Relaxed structures from a DFT study of Al on Sn's site in free-standing monolayer 1T-SnS2

They can include metastable forms and reference structures, such as a clean host or a free molecule. Learned potentials proposed many of the starting structures, and made any amorphous part.

A slab (AlS72Sn35, charge +1), relaxed in HSE06:
108
Lattice="21.9573 0 0 -10.9787 19.0156 0 0 0 19" pbc="T T F"
S 16.404 1.124 7.648
S 9.161 13.598 7.619
S 12.789 1.061 7.742
S 14.618 4.241 7.728
S 12.788 7.382 7.729
S 16.467 7.397 7.712
S 10.977 10.527 7.725
S -3.634 10.575 7.712
S 14.636 10.56 7.707
S -5.466 13.74 7.719
S -1.792 13.747 7.742
S 12.806 13.738 7.737
S 9.124 1.056 7.794
S 7.272 4.199 7.839
S 10.944 4.217 7.763
S 18.317 4.219 7.769
S -1.8 7.405 7.756
S 1.839 7.375 7.837
S 5.464 7.357 7.826
S 9.119 7.362 7.771
S 7.302 10.52 7.754
S 0.036 10.572 7.763
S 3.677 10.56 7.793
S 1.871 13.748 7.768
S 5.524 13.743 7.765
S -7.302 16.917 7.781
S -3.643 16.916 7.774
S 0.028 16.913 7.767
S 3.701 16.921 7.761
S 7.405 16.947 7.807
S 5.439 1.054 7.878
S 0.02 4.204 7.922
S 3.614 4.179 7.923
S 10.925 17.023 7.976
S 1.704 1.041 8.085
S 20.293 0.968 8.099
Sn 18.165 0.171 9.039
Sn 9.184 15.593 8.997
Sn 10.972 0.002 9.221
Sn 14.611 0.023 9.182
Sn 12.783 3.18 9.192
Sn 16.429 3.248 9.2
Sn 10.966 6.327 9.211
Sn -3.667 6.392 9.183
Sn 14.622 6.36 9.177
Sn -5.476 9.52 9.153
Sn -1.822 9.527 9.19
Sn 1.834 9.514 9.247
Sn 5.482 9.482 9.247
Sn 9.147 9.47 9.2
Sn 12.818 9.485 9.175
Sn 7.31 12.613 9.186
Sn 11.026 12.603 9.179
Sn -7.279 12.653 9.162
Sn -3.637 12.678 9.17
Sn 0.017 12.684 9.208
Sn 3.671 12.68 9.228
Sn -9.079 15.794 9.241
Sn -5.466 15.83 9.203
Sn -1.812 15.845 9.21
Sn 1.847 15.852 9.218
Sn 5.515 15.859 9.208
Sn 5.475 3.148 9.349
Sn 9.131 3.16 9.253
Sn 20.074 3.23 9.309
Sn 3.649 6.333 9.318
Sn 7.305 6.316 9.269
Sn -0.017 6.366 9.284
Sn -3.657 19.002 9.265
Sn 1.836 3.182 9.443
Al -10.765 18.875 9.351
Sn -7.307 18.967 9.359
S 14.631 2.12 10.626
S 12.809 5.285 10.643
S 16.444 5.329 10.64
S 10.985 8.449 10.646
S -3.678 8.491 10.628
S 14.644 8.462 10.619
S -5.47 11.606 10.615
S -1.822 11.632 10.641
S 9.158 11.614 10.621
S 12.831 11.597 10.628
S 10.94 14.74 10.612
S -3.637 14.769 10.645
S 7.415 14.828 10.605
S 5.607 18.013 10.608
S 7.336 2.089 10.74
S 10.991 2.109 10.672
S 18.189 2.121 10.67
S 9.156 5.278 10.695
S -1.914 5.396 10.707
S -0.013 8.493 10.692
S 3.662 8.477 10.725
S 7.327 8.454 10.689
S 1.846 11.645 10.679
S 5.513 11.638 10.679
S -7.272 14.702 10.654
S 0.028 14.794 10.662
S 3.711 14.817 10.667
S -9.062 17.777 10.724
S -5.439 17.903 10.726
S -1.796 17.943 10.684
S 1.874 17.967 10.662
S 3.663 2.071 10.84
S 1.804 5.341 10.806
S 5.488 5.285 10.763
S -0.188 2.533 11.096
S 21.376 0.562 11.381

A slab (AlS72Sn35, net moment 1 μB), relaxed in HSE06:
108
Lattice="21.9573 0 0 -10.9787 19.0156 0 0 0 19" pbc="T T F"
S 5.48 1.043 8.027
S 9.157 1.054 8.044
S 3.653 4.217 7.976
S 7.311 4.22 8.028
S 10.976 4.224 8.049
S 18.26 4.249 8.041
S -0.056 4.25 8.008
S -1.845 7.406 8.041
S 1.828 7.408 8.017
S 5.48 7.394 8.029
S 9.142 7.395 8.042
S 12.801 7.395 8.049
S 16.453 7.407 8.044
S -3.661 10.569 8.042
S 0.004 10.574 8.041
S 3.665 10.577 8.046
S 14.632 10.568 8.044
S -5.484 13.73 8.04
S -1.82 13.739 8.044
S 12.807 13.73 8.048
S -7.313 16.879 8.031
S -3.651 16.899 8.038
S 1.761 0.947 8.053
S 16.549 1.049 8.128
S 12.84 1.056 8.07
S 14.637 4.222 8.064
S 7.316 10.569 8.053
S 10.972 10.564 8.05
S 1.845 13.747 8.057
S 9.149 13.747 8.067
S 5.502 13.756 8.068
S 0.02 16.907 8.055
S 3.691 16.918 8.087
S 10.989 16.937 8.079
S 7.345 16.958 8.108
S 20.313 1.064 8.267
Sn 1.806 3.106 9.349
Sn 10.985 0.001 9.503
Sn 14.665 0.003 9.54
Sn 5.467 3.151 9.458
Sn 9.134 3.165 9.488
Sn 12.797 3.17 9.509
Sn 16.447 3.17 9.534
Sn -1.903 3.295 9.502
Sn 3.644 6.316 9.458
Sn 7.306 6.331 9.478
Sn 10.965 6.338 9.496
Sn 14.623 6.346 9.502
Sn -3.685 6.382 9.497
Sn 0.01 6.357 9.464
Sn -5.501 9.527 9.494
Sn -1.829 9.525 9.49
Sn 1.835 9.518 9.486
Sn 5.486 9.503 9.493
Sn 9.142 9.508 9.498
Sn 12.8 9.513 9.498
Sn -7.325 12.686 9.494
Sn -3.66 12.687 9.491
Sn 0.007 12.688 9.497
Sn 3.671 12.688 9.508
Sn 7.329 12.685 9.512
Sn 10.979 12.681 9.503
Sn -5.493 15.848 9.489
Sn -9.154 15.856 9.498
Sn -1.826 15.853 9.495
Sn 1.843 15.854 9.518
Sn 5.517 15.857 9.54
Sn 9.186 15.871 9.527
Al -10.87 18.831 9.503
Sn -7.358 18.996 9.472
Sn -3.671 19.012 9.484
Sn 7.386 19.005 9.655
S -0.099 1.957 10.738
S 3.601 2.118 10.892
S 7.294 2.113 10.929
S 10.965 2.115 10.95
S 1.796 5.21 10.872
S 5.462 5.263 10.911
S 9.131 5.277 10.938
S 3.645 8.425 10.926
S 7.307 8.437 10.94
S 10.97 8.446 10.947
S -3.664 8.472 10.948
S 0.003 8.452 10.931
S 14.634 8.456 10.947
S -5.49 11.628 10.944
S -1.827 11.627 10.942
S 1.832 11.622 10.946
S 12.81 11.614 10.949
S -7.315 14.788 10.944
S -3.657 14.795 10.941
S -9.181 17.966 10.922
S -5.5 17.964 10.929
S -1.832 17.964 10.942
S 14.627 2.122 10.98
S 18.303 2.175 10.994
S -1.833 5.329 10.958
S 12.798 5.285 10.953
S 16.465 5.303 10.954
S 5.488 11.613 10.951
S 9.15 11.611 10.955
S 0.003 14.795 10.952
S 3.668 14.794 10.969
S 7.336 14.79 10.97
S 10.998 14.771 10.964
S 1.835 17.966 10.967
S 5.499 17.96 11.024
S 9.278 17.963 10.951

A slab (AlS72Sn35, net moment 1 μB), relaxed in HSE06:
108
Lattice="21.9573 0 0 -10.9787 19.0156 0 0 0 19" pbc="T T F"
S 3.758 4.291 7.871
S 9.141 13.612 7.863
S -7.324 16.906 7.947
S 1.712 1.022 8.003
S 9.143 1.042 7.997
S 12.807 1.045 8.005
S 5.474 1.055 7.975
S 16.463 1.053 8.005
S 7.326 4.233 7.977
S 10.97 4.231 7.984
S 18.298 4.232 8.006
S 14.595 4.251 7.965
S 1.815 7.373 8.047
S 5.486 7.403 8.004
S 9.146 7.396 7.987
S 12.799 7.399 7.984
S 16.477 7.403 8.006
S -3.644 10.557 8.033
S 7.31 10.561 8.002
S 10.976 10.552 7.974
S 14.649 10.576 7.998
S -5.475 13.721 7.997
S -1.81 13.722 8.038
S 12.804 13.748 7.973
S 5.501 13.758 8.043
S -3.641 16.897 7.997
S 0.013 16.893 8.032
S 10.948 17.02 8.001
S 20.17 1.033 8.05
S -0.072 4.146 8.087
S -1.817 7.357 8.056
S 0.013 10.557 8.058
S 3.648 10.57 8.052
S 1.842 13.726 8.057
S 3.699 16.911 8.054
S 7.356 17.003 8.085
Sn 1.995 3.218 9.192
Sn 9.189 15.673 9.18
Al -10.922 18.983 9.317
Sn 5.525 3.154 9.415
Sn 9.148 3.164 9.441
Sn 12.781 3.172 9.435
Sn 16.4 3.21 9.411
Sn 7.324 6.339 9.443
Sn 10.973 6.341 9.441
Sn 14.622 6.361 9.435
Sn 9.151 9.502 9.441
Sn 12.813 9.511 9.441
Sn -7.313 12.692 9.437
Sn 7.308 12.654 9.449
Sn 11.011 12.652 9.411
Sn -9.155 15.892 9.412
Sn -5.495 15.85 9.436
Sn -7.362 18.999 9.414
Sn -3.67 19.004 9.437
Sn 14.643 0.017 9.476
Sn 18.309 0.126 9.5
Sn 20.026 3.099 9.501
Sn -0.008 6.305 9.523
Sn 18.286 6.327 9.478
Sn 3.674 6.358 9.454
Sn -5.487 9.511 9.462
Sn -1.825 9.494 9.505
Sn 1.828 9.5 9.507
Sn 5.491 9.506 9.482
Sn -3.654 12.675 9.477
Sn 0.006 12.674 9.509
Sn 3.665 12.682 9.505
Sn -1.826 15.843 9.476
Sn 1.844 15.849 9.503
Sn 5.514 15.87 9.518
Sn -0.002 19.012 9.46
S 3.625 2.128 10.826
S 10.944 14.816 10.819
S -9.232 18.006 10.784
S 7.3 2.105 10.891
S 10.968 2.113 10.902
S 14.595 2.138 10.894
S -1.833 5.207 10.947
S 1.852 5.181 10.865
S 5.482 5.26 10.875
S 9.145 5.288 10.893
S 12.795 5.29 10.886
S 16.424 5.307 10.895
S -3.67 8.427 10.933
S 3.659 8.422 10.942
S 7.338 8.442 10.91
S 10.972 8.453 10.892
S 14.633 8.462 10.902
S -5.498 11.625 10.909
S -1.83 11.62 10.947
S 5.516 11.638 10.94
S 9.164 11.639 10.871
S 12.805 11.643 10.889
S -7.347 14.8 10.876
S -3.664 14.793 10.912
S 0.001 14.791 10.946
S 7.422 14.824 10.856
S -5.511 17.977 10.877
S -1.837 17.964 10.909
S 1.847 17.98 10.931
S 5.553 17.998 10.944
S 18.125 2.214 10.953
S 0.014 8.418 10.963
S 1.84 11.616 10.959
S 3.698 14.796 10.96
S -0.516 1.512 11.137
S 9.416 18.714 11.136

A slab (AlS72Sn35, charge -1), relaxed in HSE06:
108
Lattice="21.9573 0 0 -10.9787 19.0156 0 0 0 19" pbc="T T F"
S -0.003 4.227 8.039
S 7.31 4.222 8.045
S 10.975 4.223 8.042
S 14.64 4.222 8.043
S 18.31 4.212 8.049
S 9.143 7.398 8.044
S 12.807 7.397 8.043
S 16.472 7.394 8.047
S 10.975 10.572 8.049
S -7.322 16.901 8.046
S 7.315 16.901 8.047
S 1.748 1.01 8.083
S 5.466 1.048 8.054
S 9.14 1.05 8.051
S 12.81 1.049 8.05
S 16.484 1.047 8.053
S 20.203 1.01 8.083
S 3.64 4.213 8.051
S -1.829 7.396 8.051
S 1.823 7.397 8.053
S 5.479 7.394 8.051
S -3.659 10.568 8.056
S -0.003 10.566 8.06
S 3.654 10.567 8.059
S 7.313 10.573 8.055
S 14.637 10.573 8.051
S -5.491 13.737 8.057
S -1.832 13.733 8.062
S 1.826 13.733 8.063
S 5.484 13.737 8.06
S 9.148 13.754 8.059
S 12.801 13.754 8.058
S -3.665 16.898 8.057
S -0.003 16.898 8.059
S 3.658 16.898 8.057
S 10.975 16.992 8.087
Sn 3.577 0 9.5
Sn 7.287 0 9.5
Sn 10.975 0 9.5
Sn 14.663 0 9.5
Sn 18.373 0 9.5
Al 21.955 0 9.5
Sn 1.787 3.101 9.496
Sn 20.163 3.101 9.496
Sn 5.463 3.156 9.491
Sn 9.138 3.165 9.49
Sn 12.812 3.165 9.489
Sn 16.488 3.156 9.489
Sn -0.003 6.312 9.502
Sn 3.642 6.314 9.498
Sn 7.308 6.334 9.491
Sn 10.975 6.338 9.487
Sn 14.642 6.334 9.488
Sn 18.308 6.314 9.494
Sn -1.833 9.499 9.506
Sn 1.826 9.499 9.508
Sn 5.486 9.508 9.502
Sn 9.146 9.516 9.494
Sn 12.805 9.516 9.492
Sn 16.465 9.508 9.498
Sn -3.67 12.682 9.509
Sn -0.003 12.677 9.513
Sn 3.663 12.682 9.512
Sn 7.329 12.701 9.505
Sn 10.975 12.704 9.498
Sn 14.621 12.701 9.502
Sn -5.516 15.86 9.509
Sn -1.841 15.851 9.51
Sn 1.834 15.85 9.511
Sn 5.509 15.86 9.51
Sn 9.185 15.914 9.504
Sn 12.766 15.914 9.504
S -0.003 2.023 10.913
S 7.314 2.117 10.944
S 10.975 2.118 10.941
S 14.637 2.118 10.943
S -1.83 5.262 10.94
S 1.822 5.261 10.942
S 5.488 5.278 10.943
S 9.147 5.282 10.938
S 12.805 5.282 10.937
S 16.463 5.279 10.94
S -3.665 8.443 10.945
S 3.658 8.443 10.949
S 7.319 8.448 10.944
S 10.976 8.449 10.94
S 14.632 8.448 10.941
S -5.5 11.621 10.949
S 9.15 11.619 10.949
S 12.802 11.619 10.948
S -7.338 14.803 10.949
S -9.231 18.006 10.918
S -5.512 17.967 10.947
S -1.839 17.966 10.95
S 1.832 17.966 10.95
S 5.505 17.968 10.947
S 9.224 18.006 10.917
S 3.657 2.115 10.954
S 18.293 2.115 10.953
S -0.004 8.443 10.951
S -1.836 11.618 10.956
S 1.828 11.618 10.958
S 5.493 11.621 10.953
S -3.669 14.793 10.956
S -0.004 14.793 10.958
S 3.662 14.794 10.957
S 7.332 14.804 10.951
S 10.975 14.789 10.961

A slab (AlS72Sn35, charge +2, net moment 1 μB), relaxed in rev-vdW-DF2:
108
Lattice="22.0974 0 0 -11.0487 19.1369 0 0 0 19" pbc="T T F"
S 16.453 1.138 7.799
S 20.259 1.109 7.887
S 18.39 4.29 7.939
S 9.227 13.703 7.875
S 1.846 1.058 8.04
S 9.183 1.062 8.024
S 12.847 1.073 7.966
S 3.683 4.247 8.026
S 7.349 4.244 8.028
S 0.015 4.253 8.013
S 11.018 4.261 8
S 14.688 4.294 7.954
S 1.846 7.441 8.038
S 5.515 7.432 8.029
S 9.195 7.433 8.013
S -1.835 7.451 8.02
S 12.875 7.454 8.013
S 16.559 7.464 8.01
S -3.678 10.639 8.04
S 0.01 10.635 8.04
S 3.691 10.633 8.032
S 7.358 10.604 7.999
S 11.061 10.612 8.008
S 14.726 10.645 8.042
S -1.833 13.821 8.045
S 1.856 13.823 8.024
S 5.546 13.831 7.992
S 0.004 17.01 8.019
S 3.699 17.013 7.97
S 11.071 17.039 8.047
S 7.464 17.052 7.964
S 5.49 1.043 8.068
S -5.518 13.827 8.06
S 12.895 13.852 8.061
S -7.36 17.004 8.08
S -3.683 17.003 8.052
Al -0.028 0.045 8.75
Sn 18.233 0.137 9.159
Sn 9.232 15.73 9.253
Sn 14.672 0.012 9.417
Sn 16.515 3.255 9.399
Sn 20.205 3.273 9.402
Sn 11.032 0.001 9.494
Sn 1.875 3.213 9.489
Sn 5.533 3.183 9.526
Sn 9.196 3.189 9.51
Sn 12.858 3.204 9.46
Sn -3.7 6.424 9.483
Sn -0.001 6.411 9.515
Sn 3.685 6.384 9.523
Sn 7.359 6.372 9.513
Sn 11.036 6.378 9.501
Sn 14.709 6.401 9.489
Sn 9.205 9.546 9.493
Sn -5.52 9.579 9.521
Sn -1.838 9.583 9.524
Sn 1.843 9.577 9.527
Sn 5.518 9.553 9.513
Sn 12.893 9.555 9.52
Sn -7.338 12.742 9.543
Sn 7.348 12.707 9.46
Sn 11.087 12.7 9.488
Sn -3.667 12.755 9.539
Sn 0.005 12.76 9.527
Sn 3.679 12.757 9.508
Sn -1.83 15.943 9.528
Sn 1.837 15.945 9.496
Sn 5.508 15.946 9.464
Sn -3.672 19.129 9.533
Sn -9.14 15.932 9.594
Sn -5.49 15.933 9.562
Sn -7.339 19.102 9.595
S 18.421 2.044 10.821
S 5.631 18.136 10.84
S 14.758 2.122 10.899
S 16.577 5.295 10.95
S 10.971 14.946 10.936
S 7.44 14.963 10.888
S 21.871 0.227 11.04
S 3.639 2.121 11.012
S 7.361 2.124 11.014
S 11.062 2.126 10.976
S -1.867 5.305 10.968
S 1.807 5.299 11.005
S 5.51 5.308 11.007
S 9.203 5.315 10.995
S 12.892 5.306 10.971
S -3.683 8.498 11.002
S -0.003 8.506 11.013
S 3.681 8.506 11.012
S 7.365 8.512 10.994
S 11.04 8.507 10.993
S 14.733 8.498 11.002
S -5.511 11.679 11.027
S -1.828 11.693 11.021
S 1.858 11.706 11.01
S 5.541 11.721 10.988
S 9.205 11.722 10.954
S 12.881 11.698 11.016
S -3.657 14.874 11.034
S 0.027 14.891 11.007
S 3.718 14.911 10.978
S -1.813 18.073 11.01
S 1.882 18.085 10.963
S -7.337 14.842 11.06
S -5.481 18.059 11.052
S -0.097 2.285 11.168
S -8.963 17.919 11.201

A slab (AlS72Sn35, charge +1), relaxed in rev-vdW-DF2:
108
Lattice="22.0974 0 0 -11.0487 19.1369 0 0 0 19" pbc="T T F"
S 3.777 4.313 7.824
S 9.202 13.709 7.823
S 5.508 1.061 7.933
S 7.383 4.254 7.938
S 14.705 4.268 7.948
S 9.205 7.443 7.948
S 11.056 10.616 7.937
S 12.884 13.836 7.932
S -7.357 17.005 7.898
S 1.713 1.041 7.968
S 20.311 1.031 8.042
S 9.206 1.055 7.966
S 12.894 1.051 7.984
S 16.581 1.057 7.996
S 18.424 4.248 7.996
S 11.041 4.252 7.954
S -1.829 7.413 8.034
S 1.822 7.42 8.017
S 12.886 7.449 7.954
S 16.585 7.445 7.984
S 5.523 7.459 7.967
S -3.662 10.618 8.005
S 0.006 10.618 8.033
S 3.68 10.633 8.025
S 7.35 10.624 7.966
S 14.738 10.637 7.966
S -5.506 13.813 7.962
S -1.82 13.809 8.008
S 1.856 13.822 8.033
S 5.533 13.849 8.016
S -3.667 16.999 7.962
S 0.022 16.999 8.005
S 3.714 17.015 8.033
S 11.004 17.133 7.968
S -0.059 4.164 8.057
S 7.413 17.107 8.056
Sn 2.007 3.242 9.168
Sn 9.244 15.777 9.167
Al -10.992 19.104 9.318
Sn 5.562 3.176 9.403
Sn 9.208 3.184 9.441
Sn 12.865 3.192 9.446
Sn 16.508 3.227 9.435
Sn 3.699 6.399 9.446
Sn 7.374 6.379 9.434
Sn 11.046 6.38 9.44
Sn 14.717 6.399 9.446
Sn 9.211 9.561 9.434
Sn 12.896 9.571 9.441
Sn 7.356 12.734 9.446
Sn 11.079 12.732 9.403
Sn -7.357 12.77 9.436
Sn -5.525 15.948 9.429
Sn -9.207 15.991 9.394
Sn -7.403 19.115 9.394
Sn -3.689 19.123 9.436
Sn 14.737 0.018 9.494
Sn 18.431 0.12 9.526
Sn 20.161 3.115 9.526
Sn -0.013 6.351 9.529
Sn 18.402 6.365 9.495
Sn -5.522 9.57 9.469
Sn -1.84 9.557 9.515
Sn 1.837 9.563 9.514
Sn 5.527 9.567 9.48
Sn -3.677 12.755 9.48
Sn 0.004 12.755 9.517
Sn 3.685 12.764 9.513
Sn -1.836 15.943 9.48
Sn 1.852 15.951 9.515
Sn 5.542 15.972 9.528
Sn 0 19.134 9.469
S 3.605 2.148 10.834
S 10.991 14.941 10.833
S -9.291 18.123 10.791
S 7.341 2.121 10.921
S 11.027 2.132 10.941
S 14.69 2.154 10.947
S 1.852 5.181 10.885
S 5.515 5.291 10.9
S 9.197 5.315 10.923
S 12.875 5.324 10.927
S 16.528 5.338 10.947
S 7.375 8.5 10.936
S 11.044 8.514 10.923
S 14.715 8.521 10.941
S -5.534 11.7 10.946
S 9.224 11.715 10.899
S 12.882 11.719 10.921
S -7.389 14.903 10.9
S -3.698 14.893 10.946
S 7.487 14.942 10.884
S -5.553 18.085 10.9
S -1.851 18.08 10.946
S 18.242 2.225 11.008
S -1.834 5.242 10.997
S -3.686 8.486 10.978
S 0.008 8.476 11.004
S 3.688 8.478 10.974
S -1.844 11.69 10.988
S 1.852 11.689 11
S 5.55 11.703 10.974
S 0.003 14.889 10.988
S 3.712 14.892 11.004
S 1.856 18.086 10.978
S 5.592 18.104 10.996
S -0.484 1.505 11.177
S 9.505 18.806 11.176

A slab (AlS72Sn35, net moment 1 μB), relaxed in rev-vdW-DF2:
108
Lattice="22.0974 0 0 -11.0487 19.1369 0 0 0 19" pbc="T T F"
S 5.5 1.065 8.025
S 9.199 1.066 8.022
S 12.894 1.067 8.023
S 16.591 1.068 8.027
S 7.357 4.247 8.028
S 14.736 4.25 8.036
S 11.048 4.25 8.029
S 1.824 7.417 8.048
S 5.508 7.427 8.028
S 9.205 7.434 8.014
S 12.892 7.435 8.021
S 16.581 7.432 8.04
S -3.68 10.622 8.024
S -0.005 10.613 8.026
S 3.672 10.619 8.011
S 7.36 10.631 7.997
S 11.049 10.625 7.984
S 14.734 10.631 8.007
S -5.521 13.826 7.998
S -1.846 13.816 8.007
S 1.837 13.815 8.001
S 5.517 13.825 7.987
S 9.204 13.845 7.972
S 12.889 13.84 7.97
S -7.358 17.029 7.98
S -3.688 17.015 8.005
S -0.004 17.013 8.006
S 3.683 17.016 8.001
S 7.356 17.027 7.979
S 11.042 17.131 8.015
S 1.739 1.014 8.077
S 20.345 1.021 8.072
S 0.002 4.232 8.058
S 3.649 4.226 8.057
S 18.436 4.235 8.057
S -1.832 7.421 8.053
Sn 11.045 12.784 9.434
Sn -9.244 16.015 9.43
Sn 9.233 16.015 9.447
Sn 3.62 0 9.501
Sn 7.34 0 9.5
Sn 11.046 0 9.499
Sn 14.754 0 9.499
Sn 18.476 0 9.498
Al 22.082 -0.001 9.497
Sn 5.505 3.178 9.513
Sn 9.199 3.187 9.513
Sn 12.894 3.187 9.519
Sn 16.589 3.179 9.52
Sn 3.669 6.355 9.529
Sn 7.358 6.375 9.503
Sn 11.046 6.381 9.511
Sn 14.736 6.377 9.518
Sn 18.422 6.356 9.533
Sn -1.845 9.56 9.523
Sn 1.839 9.559 9.515
Sn 5.521 9.568 9.493
Sn 9.204 9.577 9.478
Sn 12.888 9.578 9.486
Sn 16.57 9.569 9.507
Sn -7.38 12.782 9.471
Sn -3.691 12.761 9.497
Sn -0.003 12.756 9.489
Sn 3.687 12.76 9.482
Sn 7.373 12.781 9.466
Sn -1.85 15.95 9.486
Sn 1.846 15.949 9.48
Sn -5.543 15.959 9.488
Sn 5.54 15.958 9.479
Sn 1.805 3.122 9.569
Sn 20.282 3.122 9.55
Sn -0.004 6.353 9.567
S 9.217 11.716 10.947
S -7.4 14.911 10.943
S 7.387 14.902 10.941
S 11.05 14.906 10.941
S -9.31 18.123 10.922
S 9.298 18.116 10.925
S -0.007 2.005 10.983
S 3.691 2.109 11.02
S 7.361 2.122 10.994
S 11.045 2.123 10.992
S 14.732 2.121 10.998
S 18.406 2.109 11.019
S -1.844 5.291 11.027
S 1.841 5.296 11.03
S 5.528 5.311 11.002
S 9.203 5.321 10.993
S 12.886 5.321 10.999
S 16.566 5.311 11.012
S -3.689 8.505 11.003
S 0 8.511 11.016
S 3.685 8.506 10.993
S 7.368 8.515 10.976
S 11.044 8.523 10.975
S 14.721 8.518 10.99
S -5.541 11.71 10.973
S -1.844 11.703 10.986
S 1.843 11.703 10.979
S 5.532 11.705 10.96
S 12.873 11.72 10.953
S -3.692 14.89 10.972
S -0.001 14.887 10.97
S 3.687 14.887 10.963
S -5.548 18.072 10.975
S -1.85 18.071 10.977
S 1.845 18.07 10.975
S 5.543 18.069 10.971

A slab (AlS72Sn35, charge -1), relaxed in rev-vdW-DF2:
108
Lattice="22.0974 0 0 -11.0487 19.1369 0 0 0 19" pbc="T T F"
S 20.344 1.014 8.05
S 5.505 1.056 8.02
S 9.202 1.058 8.022
S 12.896 1.059 8.023
S 16.592 1.058 8.021
S 3.667 4.24 8.021
S 18.43 4.241 8.026
S -0.001 4.256 8.01
S 7.361 4.25 8.018
S 11.05 4.251 8.02
S 14.737 4.251 8.022
S -1.839 7.442 8.028
S 1.837 7.442 8.024
S 5.517 7.44 8.023
S 9.206 7.444 8.02
S 12.894 7.444 8.023
S 16.58 7.441 8.03
S -3.681 10.633 8.032
S -0.002 10.632 8.029
S 3.68 10.632 8.025
S 7.365 10.638 8.023
S 11.05 10.637 8.021
S 14.734 10.638 8.028
S -5.523 13.823 8.026
S -1.842 13.82 8.029
S 1.84 13.82 8.026
S 5.523 13.824 8.02
S 9.212 13.841 8.02
S 12.887 13.84 8.023
S -7.364 17.009 8.008
S -3.685 17.006 8.023
S 0 17.007 8.025
S 3.684 17.008 8.021
S 7.364 17.01 8.006
S 11.05 17.112 8.049
S 1.753 1.013 8.05
Al 0 -0.001 9.491
Sn 3.602 0 9.495
Sn 7.337 0 9.502
Sn 11.049 -0.001 9.504
Sn 14.76 0 9.503
Sn 18.494 0.001 9.494
Sn -1.801 3.12 9.499
Sn 1.802 3.12 9.496
Sn 5.501 3.176 9.496
Sn 9.2 3.185 9.499
Sn 12.898 3.185 9.501
Sn 16.596 3.176 9.5
Sn -3.668 6.354 9.51
Sn 0 6.351 9.51
Sn 3.668 6.354 9.504
Sn 7.358 6.375 9.5
Sn 11.049 6.379 9.501
Sn 14.739 6.375 9.506
Sn -5.524 9.569 9.513
Sn -1.841 9.56 9.515
Sn 1.841 9.56 9.51
Sn 5.524 9.569 9.506
Sn 9.207 9.577 9.502
Sn 12.89 9.577 9.504
Sn -7.38 12.783 9.508
Sn -3.69 12.763 9.514
Sn 0 12.758 9.511
Sn 3.69 12.762 9.507
Sn 7.38 12.783 9.502
Sn 11.049 12.785 9.498
Sn -9.248 16.016 9.497
Sn -5.548 15.962 9.508
Sn -1.849 15.951 9.509
Sn 1.849 15.951 9.508
Sn 5.548 15.961 9.504
Sn 9.247 16.017 9.494
S 0.001 2.019 10.937
S -9.299 18.128 10.936
S 9.3 18.127 10.934
S 3.683 2.125 10.988
S 7.363 2.129 10.983
S 11.048 2.129 10.984
S 14.734 2.128 10.985
S 18.415 2.124 10.99
S -1.835 5.291 10.985
S 1.838 5.291 10.981
S 5.526 5.311 10.984
S 9.207 5.315 10.983
S 12.889 5.315 10.985
S 16.572 5.31 10.989
S -3.683 8.498 10.993
S 0.001 8.498 10.992
S 3.684 8.497 10.987
S 7.368 8.504 10.986
S 11.048 8.505 10.985
S 14.728 8.504 10.99
S -5.532 11.699 10.992
S -1.843 11.695 10.994
S 1.845 11.694 10.99
S 5.532 11.699 10.985
S 9.211 11.697 10.984
S 12.885 11.697 10.987
S -7.385 14.902 10.982
S -3.69 14.889 10.991
S 0.001 14.887 10.99
S 3.69 14.888 10.987
S 7.384 14.901 10.978
S 11.048 14.886 10.988
S -5.547 18.082 10.98
S -1.848 18.079 10.986
S 1.848 18.078 10.985
S 5.548 18.081 10.978
